Relaxed structures from a DFT study of these cases:
- W on Ga's site with added H near the interface of amorphous HfO2 on amorphous InGa3Zn2O8
- W on Ga's site near the interface of amorphous HfO2 on amorphous InGa3Zn2O8

They can include metastable forms and reference structures, such as a clean host or a free molecule. Learned potentials proposed many of the starting structures, and made any amorphous part.

A periodic cell (Ga30Hf40In10O160Zn20), relaxed in r2SCAN:
260
Lattice="11 0 0 0 11 0 0 0 25.96" pbc="T T T"
O 6.373 8.345 0.002
Ga 0.92 4.897 0.174
O 0.653 1.406 0.462
Ga 1.857 9.357 0.557
O 4.386 10.941 0.648
O 4.567 5.739 0.777
O 0.613 8.024 0.805
O 3.49 8.448 0.92
Zn 4.851 1.844 0.952
O 10.31 5.838 0.957
In 9.73 2.446 1.065
O 7.726 9.946 1.348
O 1.869 5.567 1.667
O 7.236 5.841 1.727
Zn 7.324 0.838 1.759
Zn 7.136 7.944 1.798
In 9.809 9.82 1.86
O 1.039 10.353 1.93
O 3.22 1.96 2.107
Zn 5.741 4.558 2.057
Ga 4.559 9.765 2.109
Ga 1.436 1.301 2.183
O 6.239 2.608 2.157
Zn 2.71 3.832 2.349
Ga 0.497 6.789 2.288
O 9.108 7.775 2.352
O 9.381 0.875 2.479
O 8.903 3.67 2.549
In 3.491 6.797 2.457
O 0.828 3.129 2.573
Ga 8.939 5.543 2.566
O 5.305 8.08 2.849
O 5.803 0.052 3.003
O 1.69 7.86 3.207
O 4.156 4.77 3.323
O 3.361 10.178 3.459
O 10.619 5.765 3.58
Zn 4.103 1.031 3.694
Zn 7.545 2.869 3.666
Ga 1.513 9.685 3.719
O 10.281 9.652 4.029
O 1.167 0.728 4.056
Ga 0.356 4.137 4.076
O 8.17 6.031 4.3
In 10.058 0.805 4.524
In 9.067 7.926 4.506
Ga 6.731 10.623 4.514
O 3.615 6.905 4.714
Ga 5.498 7.834 4.725
O 7.12 8.863 4.734
O 7.978 0.98 4.954
O 10.312 2.945 5.047
O 6.586 3.595 5.125
Ga 3.618 5.032 5.113
O 3.631 2.082 5.181
O 1.797 4.663 5.157
Ga 7.265 5.198 5.633
O 1.636 9.351 5.582
O 5.861 6.363 5.766
Ga 2.752 7.984 5.942
O 5.778 0.224 5.971
In 1.918 1.209 5.987
Zn 5.044 2.86 6.192
O 4.534 8.667 6.297
O 9.782 7.799 6.447
O 10.791 0.321 6.547
Zn 10.989 9.285 6.617
Ga 7.378 1.075 6.797
Ga 10.412 3.244 6.858
O 3.987 4.493 6.891
Ga 4.674 10.323 7.138
Zn 1.656 5.116 7.178
O 1.143 2.664 7.283
O 10.726 4.976 7.311
O 8.08 5.178 7.308
O 2.982 0.037 7.388
O 2.052 7.108 7.377
Zn 5.412 7.168 7.452
O 9.037 2.236 7.593
O 6.26 2.307 7.592
Ga 9.529 6.37 7.574
O 8.229 10.661 7.713
Ga 9.849 0.472 8.203
O 6.989 7.682 8.39
O 0.265 9.769 8.611
O 5.704 10.469 8.632
In 7.641 3.575 8.687
Ga 2.091 10.242 8.835
Ga 4.176 4.541 8.878
Ga 7.275 9.416 8.878
Zn 1.798 2.406 9.014
O 4.383 6.526 8.971
O 3.797 2.7 9.248
Ga 2.59 7.197 9.198
Zn 5.389 1.369 9.306
O 2.283 5.183 9.273
O 9.962 6.945 9.272
O 3.39 9.023 9.255
O 5.979 4.578 9.636
O 1.979 0.632 9.996
O 9.84 0.919 9.996
Ga 10.58 8.642 10.021
O 7.085 1.979 10.067
O 8.729 9.318 10.123
In 6.185 6.67 10.205
O 1.278 7.761 10.433
O 8.757 4.169 10.483
O 0.898 2.955 10.64
Ga 9.44 5.897 10.73
O 6.095 8.84 10.767
Ga 4.414 9.678 10.786
O 4.75 0.493 11.021
Ga 8.263 0.929 10.986
Ga 1.61 4.633 10.961
Zn 0.459 0.468 11.122
In 3.284 1.922 11.337
O 7.995 6.845 11.279
Zn 7.06 3.533 11.496
O 0.018 5.38 11.549
O 3.269 4.039 11.617
Ga 7.773 8.773 11.71
O 0.017 9.577 11.738
O 5.13 6.517 12.03
In 10.129 3.175 12.081
O 3.207 9.191 12.104
O 7.857 10.653 12.267
Ga 1.424 8.225 12.356
O 8.181 2.129 12.467
Ga 4.437 4.957 12.635
O 10.755 1.204 12.747
O 5.879 3.809 12.917
O 2.184 6.504 12.899
O 2.554 1.071 13.047
Zn 9.804 10.493 13.099
O 0.993 3.686 13.284
O 10.618 7.469 13.29
Zn 6.022 7.377 13.46
O 7.658 8.287 13.487
O 9.467 4.572 13.566
Zn 3.13 10.289 13.647
Hf 0.318 5.634 13.738
Hf 7.133 1.017 14.05
Hf 1.192 1.958 14.228
O 1.892 8.676 14.319
O 4.34 5.25 14.487
Zn 9.104 7.474 14.524
Hf 3.16 6.998 14.726
O 8.735 10.981 14.74
O 5.268 1.869 14.778
O 4.973 7.984 14.931
O 7.668 2.611 15.132
Hf 5.824 3.878 15.064
O 10.364 2.481 15.227
O 0.539 0.142 15.337
O 1.706 5.689 15.303
O 6.154 10.587 15.288
O 7.239 5.234 15.545
O 3.221 10.57 15.539
Hf 9.104 4.126 15.56
O 10.196 5.891 15.589
O 2.416 2.562 15.666
Hf 9.818 0.822 16.15
O 8.096 7.917 16.149
Hf 1.471 9.529 16.225
Hf 4.681 0.672 16.308
Hf 6.279 8.828 16.375
O 2.684 7.684 16.66
O 0 8.077 16.744
O 5.456 3.943 17.048
Hf 0.768 6.182 17.015
O 0.19 3.997 17.1
Hf 2.01 3.108 17.465
O 8.551 4.332 17.558
O 5.554 7.259 17.558
O 10.253 10.358 17.555
O 6.144 1.224 17.672
Hf 6.901 5.644 17.712
O 4.959 9.842 17.705
Hf 9.196 8.483 17.8
O 3.633 1.828 17.941
O 9.476 1.81 17.915
O 7.551 9.702 17.932
O 2.36 5.025 18.037
O 2.29 10.039 17.96
Hf 3.72 8.175 18.406
O 1.081 1.661 18.569
O 8.28 6.845 18.685
Hf 5.42 2.852 18.806
Hf 10.071 3.654 18.799
O 10.823 5.791 18.869
O 1.73 7.616 19.095
Hf 6.59 0.007 19.277
Hf 10.232 0.452 19.274
Hf 2.793 0.445 19.377
O 6.145 4.801 19.377
O 10.172 8.427 19.615
O 3.927 6.553 19.698
O 7.057 2.125 19.85
Hf 1.853 5.712 19.927
O 4.771 0.948 20.036
O 3.475 9.48 20.108
O 0.877 3.895 20.197
O 8.893 4.527 20.177
O 0.894 10.767 20.245
O 8.505 10.828 20.161
O 4.273 3.454 20.408
Hf 9.515 6.477 20.416
O 9.964 2.128 20.481
Hf 0.974 8.774 20.594
O 6.266 9.762 20.967
O 2.453 1.624 21.143
Hf 4.825 5.347 21.111
Hf 7.753 3.278 21.326
O 0.447 6.767 21.318
O 8.151 7.676 21.352
Hf 0.667 2.385 21.524
O 2.741 5.602 21.743
Hf 8.202 9.625 21.839
Hf 4.484 9.047 21.871
Hf 4.315 2.017 21.98
O 6.699 4.899 21.962
O 5.39 7.177 22.046
O 10.348 9.484 21.986
O 2.376 8.434 22.146
O 9.177 5.622 22.421
O 6.321 2.151 22.516
O 4.299 10.968 22.535
O 4.305 3.962 22.885
Hf 7.304 6.655 22.936
O 8.789 2.806 23
O 0.568 3.521 23.15
Hf 1.717 6.765 23.079
O 0.487 0.972 23.255
O 7.299 8.689 23.52
O 8.735 10.774 23.526
Hf 10.735 10.186 23.783
Hf 9.704 4.41 23.916
O 0.41 8.227 23.989
O 4.33 8.918 24.043
O 3.23 1.734 24.058
Hf 7.179 2.179 24.411
O 3.177 6.336 24.418
O 0.378 5.811 24.513
O 5.859 5.928 24.492
Hf 3.982 10.865 24.558
O 6.129 0.304 24.677
Hf 1.331 2.186 24.697
O 8.582 6.481 24.697
Hf 4.212 4.459 24.756
O 1.951 10.348 24.984
O 8.112 3.884 25.137
Hf 7.548 9.954 25.17
O 5.496 2.996 25.402
Hf 4.7 7.441 25.371
Hf 10.251 7.375 25.398
O 2.404 3.83 25.546
O 9.655 9.412 25.538
O 10.746 3.517 25.554
Zn 7.275 5.467 25.825
O 8.25 1.236 25.911

A periodic cell (Ga29HHf40In10O160WZn20, charge +2), relaxed in r2SCAN:
261
Lattice="11 0 0 0 11 0 0 0 25.96" pbc="T T T"
O 6.358 8.351 0.004
Ga 0.919 4.827 0.203
O 0.673 1.302 0.344
Ga 1.855 9.332 0.539
O 4.559 5.718 0.738
O 4.292 10.966 0.656
O 0.612 8 0.806
O 3.493 8.434 0.909
Zn 4.796 1.863 0.987
O 10.314 5.806 0.952
In 9.771 2.421 1.077
O 7.728 9.934 1.34
Zn 7.315 0.83 1.72
O 1.869 5.474 1.702
O 7.218 5.842 1.719
Zn 7.118 7.943 1.793
In 9.816 9.796 1.833
O 1.062 10.335 1.925
Ga 1.428 1.263 2.103
O 6.249 2.596 2.141
Zn 5.738 4.551 2.07
Ga 4.519 9.744 2.087
O 3.181 1.993 2.173
Ga 0.539 6.749 2.278
O 9.082 7.755 2.338
O 0.62 3.001 2.363
O 9.376 0.844 2.463
Ga 8.932 5.583 2.529
In 3.495 6.736 2.456
O 8.941 3.697 2.56
Zn 2.662 3.802 2.706
O 5.255 8.045 2.857
O 5.785 0.024 2.958
O 1.732 7.836 3.172
O 4.269 4.858 3.383
O 3.368 10.13 3.485
Zn 7.582 2.837 3.612
O 10.619 5.77 3.568
Zn 4.074 0.976 3.692
Ga 1.525 9.647 3.725
Ga 0.179 4.033 3.863
O 10.32 9.621 4.001
O 1.181 0.725 4.057
O 8.205 6.021 4.302
Ga 6.754 10.599 4.439
In 10.087 0.772 4.493
In 9.086 7.922 4.489
O 1.907 4.223 4.579
Ga 5.474 7.838 4.702
O 7.118 8.843 4.702
O 8.006 0.947 4.898
O 3.478 6.855 4.865
O 10.264 2.93 5.023
O 6.667 3.498 5.13
O 3.69 1.956 5.241
Ga 3.479 5.009 5.155
Ga 7.233 5.155 5.544
O 1.631 9.315 5.598
O 5.875 6.367 5.692
O 5.827 0.206 5.923
In 1.905 1.257 5.985
Zn 5.071 2.877 6.125
Ga 2.768 8.008 6.075
O 4.581 8.651 6.344
O 9.73 7.888 6.475
O 10.801 0.309 6.571
Ga 7.375 1.111 6.695
Zn 0.01 9.312 6.658
Ga 10.45 3.383 6.784
O 4.071 4.472 6.853
Ga 4.707 10.359 7.076
O 1.073 2.66 7.301
O 10.472 5.131 7.297
O 7.883 5.195 7.308
O 3.013 0.024 7.402
Zn 5.637 7.153 7.389
O 9.058 2.332 7.526
O 6.252 2.29 7.576
Ga 9.074 6.617 7.625
O 2.075 7.397 7.677
O 8.226 10.75 7.693
Ga 9.814 0.648 8.13
Zn 0.964 5.86 8.078
O 7.342 7.628 8.23
In 7.67 3.562 8.643
O 5.709 10.413 8.616
O 0.429 9.696 8.661
Ga 4.209 4.568 8.757
Ga 7.333 9.42 8.785
O 4.558 6.554 8.886
Ga 2.193 10.278 8.882
Zn 1.754 2.473 9.017
Zn 5.422 1.446 9.203
O 3.741 2.798 9.249
O 10.201 6.918 9.22
Ga 2.899 7.33 9.389
O 2.327 5.416 9.481
O 3.477 9.124 9.536
O 6.001 4.526 9.646
Ga 10.51 8.694 9.916
O 1.992 0.687 10.03
O 9.863 0.911 9.963
O 7.157 1.97 10.022
O 8.762 9.34 10.021
In 6.283 6.569 10.213
O 8.845 4.124 10.466
O 6.306 8.761 10.533
O 0.861 3.072 10.632
Ga 9.568 5.817 10.657
O 1.519 7.84 10.717
Ga 4.775 9.825 10.745
O 4.875 0.654 10.925
Ga 8.264 0.854 10.944
Zn 0.442 0.376 11.068
Ga 1.681 4.651 11.108
O 8.154 6.82 11.141
In 3.329 1.96 11.31
Zn 7.091 3.445 11.455
O 0.103 5.523 11.623
O 3.303 4.032 11.748
Ga 7.883 8.687 11.652
O 10.79 9.439 11.687
O 5.081 6.558 11.921
In 10.121 3.08 12.076
O 7.849 10.556 12.214
H 1.853 9.786 12.359
O 8.193 2.028 12.459
W 1.268 8.181 12.548
O 4.337 9.305 12.462
Ga 4.58 4.979 12.621
O 10.8 1.114 12.7
O 5.994 3.833 12.915
O 2.238 6.547 12.902
O 2.647 1.086 13.033
Zn 9.705 10.535 13.127
Zn 5.604 8.008 13.189
O 0.966 3.647 13.303
O 10.75 7.57 13.328
O 7.54 8.108 13.38
O 9.454 4.498 13.569
Zn 3.401 10.387 13.662
Hf 0.243 5.505 13.798
Hf 7.08 0.996 14.073
Hf 1.225 1.855 14.226
O 2.018 8.59 14.281
O 4.352 5.192 14.481
Zn 8.258 6.812 14.604
O 5.253 1.879 14.791
O 8.659 10.932 14.755
Hf 3.238 6.893 14.859
O 4.965 7.923 15.021
Hf 5.869 3.86 15.067
O 0.509 0.043 15.244
O 10.378 2.376 15.179
O 7.675 2.57 15.154
O 1.648 5.648 15.287
O 6.073 10.563 15.264
O 7.327 5.238 15.453
O 10.108 5.858 15.533
O 3.156 10.567 15.553
O 2.371 2.511 15.68
Hf 9.168 3.995 15.671
Hf 9.802 0.742 16.142
Hf 4.635 0.679 16.347
O 7.945 7.796 16.256
Hf 1.436 9.525 16.307
Hf 6.217 8.847 16.451
O 2.647 7.66 16.675
O 10.973 8.03 16.721
O 0.089 3.966 17.042
O 5.506 3.986 17.028
Hf 0.706 6.148 17.029
Hf 1.948 3.078 17.478
O 10.346 10.311 17.513
O 8.492 4.308 17.564
O 5.485 7.273 17.627
O 6.114 1.237 17.655
O 4.918 9.876 17.73
Hf 6.881 5.688 17.755
Hf 9.18 8.453 17.791
O 9.455 1.768 17.866
O 3.608 1.857 17.947
O 7.581 9.752 17.891
O 2.287 5.012 17.998
O 2.254 10.032 17.982
O 1.046 1.614 18.531
Hf 3.673 8.148 18.469
O 8.261 6.843 18.721
Hf 5.417 2.874 18.808
Hf 10.032 3.625 18.834
O 10.769 5.763 18.847
O 1.687 7.601 19.093
Hf 6.59 0.032 19.296
Hf 10.231 0.414 19.259
Hf 2.804 0.444 19.411
O 6.122 4.832 19.376
O 10.146 8.434 19.593
O 3.86 6.508 19.705
O 7.048 2.136 19.836
Hf 1.817 5.694 19.935
O 4.771 0.946 20.024
O 0.86 3.848 20.114
O 3.46 9.475 20.11
O 8.868 4.509 20.184
O 8.503 10.829 20.16
O 0.886 10.763 20.251
O 9.957 2.1 20.436
O 4.286 3.443 20.415
Hf 9.489 6.464 20.444
Hf 0.944 8.765 20.624
O 6.262 9.765 20.95
O 2.453 1.633 21.11
Hf 4.785 5.332 21.16
O 0.423 6.74 21.298
Hf 7.715 3.273 21.361
O 8.14 7.673 21.354
Hf 0.646 2.345 21.509
O 2.694 5.552 21.745
Hf 8.198 9.62 21.846
Hf 4.481 9.041 21.887
Hf 4.302 2.018 22.014
O 6.674 4.891 21.966
O 5.373 7.17 22.026
O 10.35 9.459 21.982
O 2.366 8.397 22.13
O 9.15 5.609 22.416
O 6.307 2.134 22.519
O 4.298 10.964 22.524
O 4.303 3.967 22.895
Hf 7.289 6.652 22.947
O 8.774 2.79 22.998
O 0.53 3.515 23.089
Hf 1.697 6.731 23.098
O 0.494 0.946 23.193
O 7.276 8.687 23.51
O 8.749 10.748 23.525
Hf 10.755 10.163 23.793
Hf 9.686 4.398 23.921
O 3.219 1.71 24.013
O 0.388 8.187 23.97
O 4.336 8.913 24.027
Hf 7.157 2.172 24.436
O 3.171 6.341 24.404
O 0.371 5.775 24.522
O 5.857 5.939 24.473
Hf 1.315 2.183 24.645
Hf 3.963 10.853 24.556
O 6.114 0.286 24.702
O 8.573 6.476 24.694
Hf 4.198 4.458 24.789
O 1.942 10.267 24.929
O 8.082 3.886 25.122
Hf 7.551 9.945 25.168
O 5.466 2.975 25.409
Hf 10.251 7.343 25.402
Hf 4.694 7.437 25.365
O 10.733 3.474 25.519
O 2.381 3.814 25.471
O 9.666 9.392 25.538
Zn 7.253 5.466 25.821
O 8.256 1.231 25.899

A periodic cell (Ga29HHf40In10O160WZn20, charge +4), relaxed in r2SCAN:
261
Lattice="11 0 0 0 11 0 0 0 25.96" pbc="T T T"
Ga 0.921 4.831 0.193
O 0.66 1.286 0.319
Ga 1.865 9.306 0.493
O 4.33 10.938 0.642
O 4.576 5.707 0.707
O 0.637 7.966 0.804
Zn 4.807 1.842 0.939
O 3.495 8.41 0.887
In 9.777 2.386 1.04
O 10.319 5.788 0.951
O 7.736 9.906 1.343
Zn 7.315 0.792 1.73
O 1.88 5.453 1.698
O 7.239 5.815 1.71
Zn 7.135 7.905 1.745
In 9.827 9.767 1.815
O 1.058 10.301 1.88
Zn 5.768 4.511 2.021
Ga 4.563 9.698 2.05
Ga 1.434 1.238 2.067
O 3.192 1.959 2.137
O 6.24 2.544 2.125
Ga 0.547 6.72 2.281
O 9.103 7.729 2.299
O 9.385 0.803 2.436
O 0.646 2.975 2.35
In 3.512 6.702 2.402
O 8.937 3.639 2.512
Ga 8.962 5.512 2.488
Zn 2.682 3.775 2.656
O 5.283 7.992 2.814
O 5.816 10.971 2.986
O 1.741 7.785 3.199
O 4.313 4.807 3.335
O 3.397 10.078 3.432
Zn 4.097 0.938 3.61
Zn 7.589 2.8 3.559
O 10.636 5.713 3.56
Ga 1.567 9.612 3.646
Ga 0.25 3.996 3.867
O 1.196 0.65 4.002
O 10.333 9.55 4.035
O 8.229 5.931 4.282
In 10.1 0.726 4.431
In 9.053 7.856 4.426
Ga 6.762 10.523 4.47
O 1.981 4.186 4.566
Ga 5.487 7.727 4.647
O 7.109 8.755 4.715
O 3.556 6.814 4.81
O 8.047 0.827 4.936
O 10.296 2.842 4.954
O 6.698 3.388 5.109
Ga 3.576 4.95 5.103
O 3.741 1.717 5.277
Ga 7.253 5.048 5.507
O 1.723 9.354 5.559
O 5.898 6.259 5.665
In 1.961 0.938 5.948
O 5.922 0.092 6.028
Ga 2.8 7.971 5.988
Zn 5.133 2.685 6.064
O 4.606 8.573 6.35
O 9.76 7.757 6.407
Zn 10.983 9.243 6.407
O 10.778 0.212 6.505
Ga 7.477 1.015 6.732
Ga 10.587 3.122 6.717
O 4.167 4.322 6.786
O 10.711 4.916 7.067
Ga 4.744 10.264 7.103
O 1.196 2.422 7.246
O 7.998 5.071 7.257
Zn 5.716 7.136 7.319
Ga 9.389 6.262 7.356
O 9.161 2.177 7.524
O 3.055 10.865 7.483
O 6.345 2.227 7.584
O 2.135 7.256 7.568
O 8.243 10.644 7.822
Zn 1.12 5.621 8.014
Ga 9.913 0.453 8.154
O 7.225 7.582 8.365
O 0.417 9.605 8.488
In 7.833 3.43 8.64
Ga 4.554 4.399 8.621
O 5.645 10.305 8.738
O 4.659 6.339 8.803
Zn 2.04 2.33 8.88
Ga 7.407 9.33 8.903
Ga 2.164 10.103 8.914
O 10.227 6.62 9.044
Zn 5.499 1.378 9.225
O 3.944 2.752 9.246
Ga 3.042 7.14 9.208
O 2.207 5.517 9.603
Ga 10.57 8.4 9.566
O 6.196 4.454 9.664
O 3.389 8.891 9.68
O 2.102 0.526 10.024
O 9.93 0.816 9.963
O 7.238 1.849 10.023
O 8.982 9.112 10.062
In 6.378 6.576 10.173
O 8.909 4.006 10.465
O 1.266 2.869 10.59
Ga 9.582 5.722 10.594
Ga 4.863 9.855 10.57
O 6.437 8.826 10.655
O 0.952 7.973 10.789
O 4.905 0.641 11.02
Ga 8.375 0.811 11.011
Zn 0.547 0.879 11.063
Ga 1.679 4.566 11.156
O 8.214 6.734 11.175
In 3.324 1.967 11.335
Zn 6.861 3.325 11.371
O 0.036 5.321 11.646
Ga 8.056 8.618 11.722
O 3.349 4.059 11.786
O 5.045 6.657 11.842
H 3.757 8.438 12.128
O 8.198 10.444 12.216
In 9.807 3.228 12.306
O 4.189 9.282 12.337
O 0.256 9.915 12.406
O 7.978 1.99 12.514
Ga 4.592 5.064 12.611
W 0.876 8.246 12.624
O 10.679 1.417 12.68
O 6.019 3.954 12.932
O 2.053 6.668 12.927
O 2.53 1.037 13.01
O 0.975 3.694 13.35
O 10.436 7.456 13.269
Zn 5.729 7.869 13.256
O 7.591 8.058 13.414
Zn 9.775 10.814 13.394
O 9.358 4.64 13.708
Zn 3.27 10.383 13.72
Hf 0.262 5.481 13.858
O 1.926 8.777 14.15
Hf 6.957 1.172 14.196
Hf 1.183 1.894 14.268
O 4.339 5.376 14.45
Zn 8.375 6.863 14.706
Hf 3.139 7.021 14.826
O 8.501 0.078 14.882
O 5.162 2.049 14.865
O 4.857 8.094 14.935
Hf 5.821 4.024 15.121
O 0.346 0.104 15.182
O 10.32 2.47 15.208
O 7.606 2.721 15.243
O 5.905 10.667 15.221
O 1.637 5.725 15.336
O 7.288 5.366 15.561
O 10.111 5.936 15.598
O 3.01 10.691 15.582
O 2.306 2.568 15.718
Hf 9.134 4.097 15.803
Hf 9.703 0.87 16.217
O 7.901 7.949 16.25
Hf 4.52 0.785 16.387
Hf 6.151 8.97 16.438
Hf 1.312 9.653 16.372
O 2.56 7.817 16.619
O 10.895 8.127 16.723
O 0.041 4.043 17.079
O 5.428 4.1 17.056
Hf 0.684 6.27 17.094
Hf 1.893 3.165 17.523
O 10.332 10.42 17.52
O 8.434 4.398 17.65
O 5.421 7.373 17.57
O 6.043 1.31 17.653
O 4.812 9.958 17.684
Hf 6.831 5.797 17.792
Hf 9.11 8.564 17.813
O 9.384 1.867 17.924
O 7.507 9.869 17.884
O 3.55 1.943 17.985
O 2.264 5.1 18.008
O 2.157 10.125 18.025
Hf 3.616 8.226 18.458
O 0.985 1.689 18.553
O 8.224 6.948 18.725
Hf 5.381 2.959 18.822
Hf 10.01 3.704 18.898
O 10.732 5.83 18.868
O 1.637 7.645 19.041
Hf 6.569 0.134 19.329
Hf 10.215 0.491 19.303
O 6.073 4.926 19.397
Hf 2.776 0.518 19.451
O 10.128 8.527 19.589
O 3.834 6.613 19.724
O 7.022 2.214 19.827
O 4.749 1.008 20.035
Hf 1.805 5.757 19.956
O 0.852 3.905 20.11
O 3.414 9.535 20.097
O 8.841 4.592 20.221
O 8.483 10.9 20.176
O 0.858 10.849 20.304
O 4.263 3.503 20.425
O 9.925 2.176 20.471
Hf 9.476 6.539 20.466
Hf 0.93 8.831 20.621
O 6.247 9.822 20.945
O 2.445 1.704 21.126
Hf 4.778 5.393 21.173
O 0.419 6.807 21.289
O 8.111 7.724 21.348
Hf 7.704 3.315 21.378
Hf 0.633 2.392 21.53
O 2.686 5.596 21.751
Hf 4.463 9.076 21.872
Hf 8.184 9.666 21.855
Hf 4.298 2.07 22.029
O 6.67 4.932 21.976
O 5.372 7.217 22.035
O 10.342 9.486 21.985
O 2.353 8.438 22.118
O 9.163 5.678 22.435
O 6.308 2.165 22.516
O 4.277 10.997 22.509
O 4.303 4.011 22.894
O 8.774 2.832 23.003
Hf 7.295 6.688 22.957
O 0.539 3.558 23.097
Hf 1.691 6.773 23.106
O 0.492 0.979 23.186
O 7.296 8.717 23.52
O 8.754 10.786 23.531
Hf 10.756 10.191 23.797
Hf 9.682 4.435 23.938
O 3.231 1.742 24.019
O 0.383 8.213 23.977
O 4.335 8.935 24.002
Hf 7.168 2.18 24.433
O 3.162 6.359 24.401
O 0.371 5.798 24.526
O 5.863 5.957 24.459
Hf 3.972 10.873 24.539
Hf 1.319 2.2 24.64
O 6.112 0.304 24.678
O 8.572 6.475 24.714
Hf 4.195 4.471 24.796
O 1.952 10.279 24.91
O 8.101 3.877 25.152
Hf 7.556 9.974 25.175
Hf 4.7 7.455 25.326
O 5.477 2.991 25.401
Hf 10.249 7.356 25.408
O 10.741 3.476 25.507
O 2.384 3.821 25.477
O 9.675 9.405 25.538
Zn 7.238 5.455 25.806
O 8.245 1.203 25.894
O 6.347 8.376 25.952
